Relaxed surfaces of SrCu5 (P6/mmm)

Miller indices refer to the conventional cell with roughly a = 5.3 Å, c = 4.1 Å. A slab's termination, or an adsorbate's site, needn't be the most stable one. Unless it was free, the lattice is the bulk crystal's, which may come from another functional.

A (10-10) slab (10 Cu and 2 Sr atoms), relaxed in r2SCAN with the first 6 atoms held:
12
Lattice="3.9794 0 0 0 5.2217 0 0 0 22.9369" pbc="T T F"
Sr 0 0 6.299
Cu 1.99 2.611 6.641
Cu 0 2.611 7.992
Cu 1.99 1.305 8.711
Cu 1.99 3.916 8.711
Cu 0 0 9.465
Cu 1.99 0 11.001
Sr 0 2.611 10.987
Cu 0 0 12.687
Cu 1.99 1.329 13.171
Cu 1.99 3.893 13.171
Cu 0 2.611 13.8

A (10-10) slab (10 Cu and 2 Sr atoms), relaxed in r2SCAN with the first 6 atoms held:
12
Lattice="3.9794 0 0 0 5.2217 0 0 0 22.9369" pbc="T T F"
Cu 0 2.611 6.654
Cu 1.99 1.329 7.289
Cu 1.99 3.893 7.289
Cu 0 0 7.774
Cu 1.99 0 9.465
Sr 0 2.611 9.465
Cu 0 0 11.061
Cu 1.99 1.267 11.729
Cu 1.99 3.955 11.729
Cu 0 2.611 12.43
Cu 1.99 2.611 13.779
Sr 0 0 14.166

A (10-10) slab with H added as an adsorbate (20 Cu, 1 H and 4 Sr atoms), relaxed in r2SCAN with the first 12 atoms held:
25
Lattice="3.9794 5.2217 0 -3.9794 5.2217 0 0 0 22.9369" pbc="T T F"
Cu 0 2.611 6.654
Cu 0 7.833 6.654
Cu -1.99 3.893 7.289
Cu 1.99 3.893 7.289
Cu -1.99 6.55 7.289
Cu 1.99 6.55 7.289
Cu 0 0 7.774
Cu 0 5.222 7.774
Sr 0 2.611 9.465
Cu -1.99 5.222 9.465
Cu 1.99 5.222 9.465
Sr 0 7.833 9.465
Cu 0.009 5.218 11.073
Cu 3.971 5.217 11.071
Cu -1.989 3.938 11.675
Cu 1.99 3.943 11.731
Cu -1.99 6.476 11.713
Cu 1.991 6.47 11.85
Cu 0.005 2.575 12.4
Cu -0.004 7.796 12.4
Cu -1.989 2.724 13.813
Cu -1.989 7.815 13.761
Sr -0.04 5.163 14.197
Sr 0.04 10.385 14.195
H -1.988 3.722 15.069

A (10-10) slab with H added as an adsorbate (20 Cu, 1 H and 4 Sr atoms), relaxed in r2SCAN with the first 12 atoms held:
25
Lattice="3.9794 5.2217 0 -3.9794 5.2217 0 0 0 22.9369" pbc="T T F"
Cu 0 2.611 6.654
Cu 0 7.833 6.654
Cu -1.99 3.893 7.289
Cu 1.99 3.893 7.289
Cu -1.99 6.55 7.289
Cu 1.99 6.55 7.289
Cu 0 0 7.774
Cu 0 5.222 7.774
Sr 0 2.611 9.465
Cu -1.99 5.222 9.465
Cu 1.99 5.222 9.465
Sr 0 7.833 9.465
Cu 0 0 11.072
Cu 0 5.222 11.072
Cu -1.99 3.965 11.738
Cu 1.99 6.479 11.738
Cu 1.99 3.959 11.753
Cu -1.99 6.485 11.753
Cu -0.006 2.611 12.386
Cu 0.006 7.833 12.386
Cu -1.99 2.611 13.766
Cu 1.99 2.611 13.795
Sr 0 0 14.199
Sr 0 5.222 14.199
H 1.99 2.611 15.334

A (10-10) slab with S added as an adsorbate (20 Cu, 1 S and 4 Sr atoms), relaxed in r2SCAN with the first 12 atoms held:
25
Lattice="3.9794 5.2217 0 -3.9794 5.2217 0 0 0 22.9369" pbc="T T F"
Cu 0 2.611 6.654
Cu 0 7.833 6.654
Cu -1.99 3.893 7.289
Cu 1.99 3.893 7.289
Cu -1.99 6.55 7.289
Cu 1.99 6.55 7.289
Cu 0 0 7.774
Cu 0 5.222 7.774
Sr 0 2.611 9.465
Cu -1.99 5.222 9.465
Cu 1.99 5.222 9.465
Sr 0 7.833 9.465
Cu 0 5.283 11.084
Cu 0 10.382 11.083
Cu -1.946 3.949 11.748
Cu 1.946 3.949 11.748
Cu -2.034 6.494 11.748
Cu 2.034 6.494 11.748
Cu 0 7.832 12.273
Cu 0 2.611 12.564
Cu -1.847 7.832 13.841
Cu 1.847 7.832 13.841
Sr 0 0.078 14.179
Sr 0 5.143 14.18
S 0 7.833 15.236

A (10-10) slab with S added as an adsorbate (20 Cu, 1 S and 4 Sr atoms), relaxed in r2SCAN with the first 12 atoms held:
25
Lattice="3.9794 5.2217 0 -3.9794 5.2217 0 0 0 22.9369" pbc="T T F"
Cu 0 2.611 6.654
Cu 0 7.833 6.654
Cu -1.99 3.893 7.289
Cu 1.99 3.893 7.289
Cu -1.99 6.55 7.289
Cu 1.99 6.55 7.289
Cu 0 0 7.774
Cu 0 5.222 7.774
Sr 0 2.611 9.465
Cu -1.99 5.222 9.465
Cu 1.99 5.222 9.465
Sr 0 7.833 9.465
Cu 0.001 5.21 11.111
Cu -0.001 10.432 11.111
Cu -1.99 3.948 11.712
Cu 1.99 3.925 11.686
Cu 1.99 6.472 11.732
Cu -1.99 6.464 11.781
Cu -0.008 2.59 12.372
Cu 0.008 7.812 12.372
Cu -1.99 2.666 13.728
Cu 1.99 2.642 13.756
Sr 0.04 5.238 14.379
Sr 3.939 5.238 14.379
S 1.99 3.547 15.695

A (10-10) slab with S added as an adsorbate (20 Cu, 1 S and 4 Sr atoms), relaxed in r2SCAN with the first 12 atoms held:
25
Lattice="3.9794 5.2217 0 -3.9794 5.2217 0 0 0 22.9369" pbc="T T F"
Cu 0 2.611 6.654
Cu 0 7.833 6.654
Cu -1.99 3.893 7.289
Cu 1.99 3.893 7.289
Cu -1.99 6.55 7.289
Cu 1.99 6.55 7.289
Cu 0 0 7.774
Cu 0 5.222 7.774
Sr 0 2.611 9.465
Cu -1.99 5.222 9.465
Cu 1.99 5.222 9.465
Sr 0 7.833 9.465
Cu 0 0 11.128
Cu 0 5.222 11.128
Cu 1.99 3.947 11.689
Cu -1.99 6.497 11.689
Cu -1.99 3.979 11.755
Cu 1.99 6.465 11.755
Cu -0.022 2.611 12.353
Cu 0.022 7.833 12.353
Cu 1.99 2.611 13.666
Cu -1.99 2.611 13.753
Sr 0 0 14.454
Sr 0 5.222 14.454
S 1.99 2.611 15.757

A (10-10) slab (10 Cu and 2 Sr atoms), relaxed in RPBE with the first 6 atoms held:
12
Lattice="4.0889 0 0 0 5.361 0 0 0 23.138" pbc="T T F"
Cu 0 2.681 6.642
Cu 2.044 1.368 7.308
Cu 2.044 3.993 7.308
Cu 0 0 7.823
Cu 2.044 0 9.545
Sr 0 2.681 9.545
Cu 0 0 11.165
Cu 2.044 1.308 11.875
Cu 2.044 4.053 11.875
Cu 0 2.681 12.602
Cu 2.044 2.681 14.009
Sr 0 0 14.319

A (10-10) slab (10 Cu and 2 Sr atoms), relaxed in RPBE with the first 6 atoms held:
12
Lattice="4.0889 0 0 0 5.361 0 0 0 23.138" pbc="T T F"
Sr 0 0 6.346
Cu 2.044 2.681 6.62
Cu 0 2.681 8.029
Cu 2.044 1.34 8.771
Cu 2.044 4.021 8.771
Cu 0 0 9.545
Cu 2.044 0 11.115
Sr 0 2.681 11.112
Cu 0 0 12.84
Cu 2.044 1.367 13.348
Cu 2.044 3.994 13.348
Cu 0 2.681 14.016

A (10-10) slab with CO added as an adsorbate (1 C, 20 Cu, 1 O and 4 Sr atoms), relaxed in RPBE with the first 12 atoms held:
26
Lattice="4.0889 5.361 0 -4.0889 5.361 0 0 0 23.138" pbc="T T F"
Cu 0 2.681 6.642
Cu 0 8.042 6.642
Cu -2.044 3.993 7.308
Cu 2.044 3.993 7.308
Cu -2.044 6.729 7.308
Cu 2.044 6.729 7.308
Cu 0 0 7.823
Cu 0 5.361 7.823
Sr 0 2.681 9.545
Cu -2.044 5.361 9.545
Cu 2.044 5.361 9.545
Sr 0 8.042 9.545
Cu 0 5.36 11.169
Cu 4.088 5.36 11.169
Cu -2.045 4.042 11.852
Cu 2.044 4.083 11.935
Cu -2.045 6.637 11.93
Cu 2.044 6.679 11.853
Cu -0.01 2.68 12.58
Cu 0.009 8.041 12.58
Cu -2.045 8.04 14.022
Cu 2.044 8.04 13.998
Sr -0.001 5.361 14.328
Sr 4.088 5.361 14.328
C -2.042 8.01 15.842
O -2.042 8.001 17.024

A (10-10) slab with CO2H added as an adsorbate (1 C, 20 Cu, 1 H, 2 O and 4 Sr atoms), relaxed in RPBE with the first 12 atoms held:
28
Lattice="4.0889 5.361 0 -4.0889 5.361 0 0 0 23.138" pbc="T T F"
Cu 0 2.681 6.642
Cu 0 8.042 6.642
Cu -2.044 3.993 7.308
Cu 2.044 3.993 7.308
Cu -2.044 6.729 7.308
Cu 2.044 6.729 7.308
Cu 0 0 7.823
Cu 0 5.361 7.823
Sr 0 2.681 9.545
Cu -2.044 5.361 9.545
Cu 2.044 5.361 9.545
Sr 0 8.042 9.545
Cu 0.005 0.007 11.19
Cu -0.005 5.368 11.19
Cu 2.044 6.664 11.845
Cu -2.044 4.063 11.88
Cu 2.044 4.082 11.914
Cu -2.044 6.68 11.868
Cu -0.006 2.695 12.576
Cu 0.006 8.056 12.576
Cu 2.044 2.757 14.004
Cu 2.044 7.95 13.972
Sr -4.011 5.376 14.39
Sr -0.078 5.376 14.39
C -2.044 7.422 15.8
O -2.044 6.155 16.033
O 2.044 2.856 16.925
H -2.044 7.612 17.703

A (10-10) slab with CO2H added as an adsorbate (1 C, 20 Cu, 1 H, 2 O and 4 Sr atoms), relaxed in RPBE with the first 12 atoms held:
28
Lattice="4.0889 5.361 0 -4.0889 5.361 0 0 0 23.138" pbc="T T F"
Cu 0 2.681 6.642
Cu 0 8.042 6.642
Cu -2.044 3.993 7.308
Cu 2.044 3.993 7.308
Cu -2.044 6.729 7.308
Cu 2.044 6.729 7.308
Cu 0 0 7.823
Cu 0 5.361 7.823
Sr 0 2.681 9.545
Cu -2.044 5.361 9.545
Cu 2.044 5.361 9.545
Sr 0 8.042 9.545
Cu -0.006 0.009 11.195
Cu -0.003 5.356 11.192
Cu -2.054 4.068 11.889
Cu 2.046 4.068 11.881
Cu -2.04 6.655 11.872
Cu 2.034 6.662 11.886
Cu 0.012 2.678 12.551
Cu -0.006 8.044 12.581
Cu -2.064 2.708 13.979
Cu -2.028 8.022 13.974
Sr -0.033 5.322 14.393
Sr 4.023 5.389 14.42
C -1.461 2.468 15.794
O 2.878 6.738 16.368
O -1.157 3.633 16.551
H -0.777 3.327 17.407
